Relaxed surfaces of Ti5Si3C (P63/mcm)

Miller indices refer to the conventional cell with roughly a = 7.5 Å, c = 5.2 Å. A slab's termination, or an adsorbate's site, needn't be the most stable one. Unless it was free, the lattice is the bulk crystal's, which may come from another functional.

A (10-10) slab with Si6Ti10 beyond the crystal's formula (C2Si12Ti20), relaxed in r2SCAN:
34
Lattice="5.1604 0 0 0 7.4482 0 0 0 26.3978" pbc="T T F"
Si 3.847 1.509 7.438
Si 1.314 5.939 7.438
Ti 2.58 3.724 7.778
Ti 0 3.724 7.891
Ti 1.218 0.877 8.443
Ti 3.942 6.571 8.443
C 0 0 9.984
Ti 3.925 1.784 10.014
Si 1.386 2.964 9.962
Si 3.774 4.485 9.962
Ti 1.236 5.664 10.014
Ti 1.236 0.896 11.525
Ti 3.924 6.552 11.525
Ti 0 3.724 12.053
Ti 2.58 3.724 12.158
Si 3.839 1.485 12.562
Si 1.322 5.963 12.562
Si 1.258 2.239 13.836
Si 3.902 5.209 13.836
Ti 0 0 14.24
Ti 2.58 0 14.345
Ti 3.816 2.828 14.872
Ti 1.344 4.62 14.872
Si 3.966 0.761 16.436
Ti 1.345 1.94 16.384
C 2.58 3.724 16.414
Ti 3.816 5.508 16.384
Si 1.194 6.688 16.436
Ti 3.798 2.847 17.955
Ti 1.362 4.601 17.955
Ti 2.58 0 18.507
Ti 0 0 18.619
Si 1.267 2.215 18.96
Si 3.894 5.233 18.96

A (10-10) slab with Si6Ti10 beyond the crystal's formula (C6Si24Ti40), relaxed in r2SCAN:
70
Lattice="7.4482 0 0 0 10.3208 0 0 0 26.3978" pbc="T T F"
Si 1.499 1.23 7.431
Si 5.897 3.859 7.4
Si 1.551 6.462 7.4
Si 5.949 9.091 7.431
Ti 3.724 0 7.78
Ti 3.705 2.557 7.831
Ti 3.743 7.763 7.831
Ti 3.724 5.16 7.861
Ti 6.557 1.369 8.429
Ti 0.891 8.952 8.429
Ti 0.837 3.871 8.499
Ti 6.611 6.45 8.499
Si 4.457 1.234 9.957
Ti 1.772 1.344 10.007
C 7.433 2.465 9.977
Si 3.002 3.839 9.959
Ti 5.731 3.872 10.01
C 0 5.16 9.98
Ti 1.718 6.449 10.01
Si 4.446 6.482 9.959
C 0.015 7.856 9.977
Ti 5.677 8.977 10.007
Si 2.991 9.087 9.957
Ti 6.547 1.341 11.526
Ti 0.863 3.866 11.478
Ti 6.585 6.455 11.478
Ti 0.901 8.98 11.526
Ti 3.724 0 12.147
Ti 3.713 2.565 12.105
Ti 3.724 5.16 12.069
Ti 3.736 7.755 12.105
Si 1.484 1.256 12.575
Si 5.932 3.85 12.587
Si 1.516 6.471 12.587
Si 5.964 9.065 12.575
Si 5.24 1.311 13.81
Si 2.24 3.904 13.823
Si 5.208 6.417 13.823
Si 2.208 9.01 13.81
Ti 0 0 14.329
Ti 0.011 2.595 14.293
Ti 0 5.16 14.251
Ti 7.437 7.726 14.293
Ti 2.861 1.294 14.92
Ti 4.626 3.82 14.872
Ti 2.823 6.501 14.872
Ti 4.587 9.027 14.92
C 3.724 0 16.418
Si 0.722 1.321 16.439
Ti 5.442 1.289 16.388
C 3.739 2.695 16.421
Ti 1.952 3.816 16.391
Si 6.715 3.926 16.441
Si 0.733 6.394 16.441
Ti 5.496 6.505 16.391
C 3.709 7.626 16.421
Ti 2.007 9.032 16.388
Si 6.727 8.999 16.439
Ti 2.887 1.289 17.899
Ti 4.561 9.031 17.899
Ti 4.615 3.791 17.968
Ti 2.833 6.53 17.968
Ti 0 0 18.537
Ti 0.019 2.603 18.567
Ti 0 5.16 18.618
Ti 7.429 7.718 18.567
Si 5.275 1.302 18.998
Si 2.225 3.93 18.967
Si 5.223 6.391 18.967
Si 2.173 9.019 18.998

A (10-10) slab with Si8Ti12 beyond the crystal's formula (C2Si14Ti22), relaxed in r2SCAN:
38
Lattice="5.1604 0 0 0 7.4482 0 0 0 27.6006" pbc="T T F"
Si 1.29 2.935 7.336
Si 3.87 4.513 7.336
Ti 3.87 1.899 7.461
Ti 1.29 5.549 7.461
Ti 1.29 0.927 8.918
Ti 3.87 6.521 8.918
Ti 0 3.724 9.486
Ti 2.58 3.724 9.486
Si 3.87 1.456 9.909
Si 1.29 5.992 9.909
Si 1.29 2.225 11.193
Si 3.87 5.224 11.193
Ti 0 0 11.654
Ti 2.58 0 11.654
Ti 3.87 2.86 12.317
Ti 1.29 4.588 12.317
Si 3.87 0.696 13.8
Ti 1.29 2.003 13.8
C 0 3.724 13.8
C 2.58 3.724 13.8
Ti 3.87 5.445 13.8
Si 1.29 6.752 13.8
Ti 3.87 2.86 15.284
Ti 1.29 4.588 15.284
Ti 0 0 15.947
Ti 2.58 0 15.947
Si 1.29 2.225 16.407
Si 3.87 5.224 16.407
Si 3.87 1.456 17.691
Si 1.29 5.992 17.691
Ti 0 3.724 18.114
Ti 2.58 3.724 18.114
Ti 1.29 0.927 18.683
Ti 3.87 6.521 18.683
Ti 3.87 1.899 20.139
Ti 1.29 5.549 20.139
Si 1.29 2.935 20.264
Si 3.87 4.513 20.264

A (10-10) slab with C2Si2Ti6 beyond the crystal's formula (C8Si20Ti36), relaxed in r2SCAN:
64
Lattice="5.1604 0 0 0 14.8964 0 0 0 26.3978" pbc="T T F"
Si 3.87 8.971 7.358
Si 1.29 13.386 7.378
Ti 2.581 11.179 7.864
Ti 5.16 11.179 7.864
Ti 1.29 8.424 8.521
Ti 3.87 13.929 8.539
Ti 1.29 0.697 8.65
Ti 3.87 6.752 8.627
Si 1.29 2.974 9.844
Si 3.87 4.472 9.846
C 0.027 7.462 9.939
C 2.553 7.462 9.939
Ti 1.29 5.744 10.011
Ti 3.87 9.218 10.033
Si 1.29 10.483 10.004
Si 3.87 11.871 10.006
C 2.608 14.885 9.963
C 5.133 14.885 9.963
Ti 3.87 1.7 10.053
Ti 1.29 13.137 10.062
Ti 1.29 0.869 11.494
Ti 3.87 6.588 11.469
Ti 1.29 8.308 11.47
Ti 3.87 14.036 11.495
Ti 2.582 3.709 12.017
Ti 5.159 3.709 12.017
Ti 0.002 11.19 12.153
Ti 2.578 11.19 12.153
Si 3.87 1.494 12.623
Si 1.29 5.923 12.568
Si 3.87 8.956 12.584
Si 1.29 13.425 12.633
Si 1.29 2.23 13.775
Si 3.87 5.196 13.764
Si 1.29 9.664 13.813
Si 3.87 12.697 13.83
Ti 2.582 7.431 14.245
Ti 5.158 7.431 14.245
Ti 0.002 0.015 14.381
Ti 2.579 0.015 14.381
Ti 3.87 2.855 14.904
Ti 1.29 4.585 14.903
Ti 3.87 10.313 14.928
Ti 1.29 12.032 14.929
Ti 1.29 2.025 16.345
Ti 3.87 5.484 16.336
C 0.027 3.735 16.435
C 2.553 3.735 16.435
Si 1.29 6.749 16.391
Si 3.87 8.138 16.394
Ti 1.29 9.402 16.365
Ti 3.87 12.876 16.387
C 2.607 11.158 16.459
C 5.133 11.158 16.459
Si 3.87 0.75 16.554
Si 1.29 14.149 16.552
Ti 3.87 3.027 17.748
Ti 1.29 11.868 17.771
Ti 1.29 4.692 17.859
Ti 3.87 10.196 17.877
Ti 0.001 7.442 18.533
Ti 2.579 7.442 18.533
Si 3.87 5.234 19.02
Si 1.29 9.649 19.04
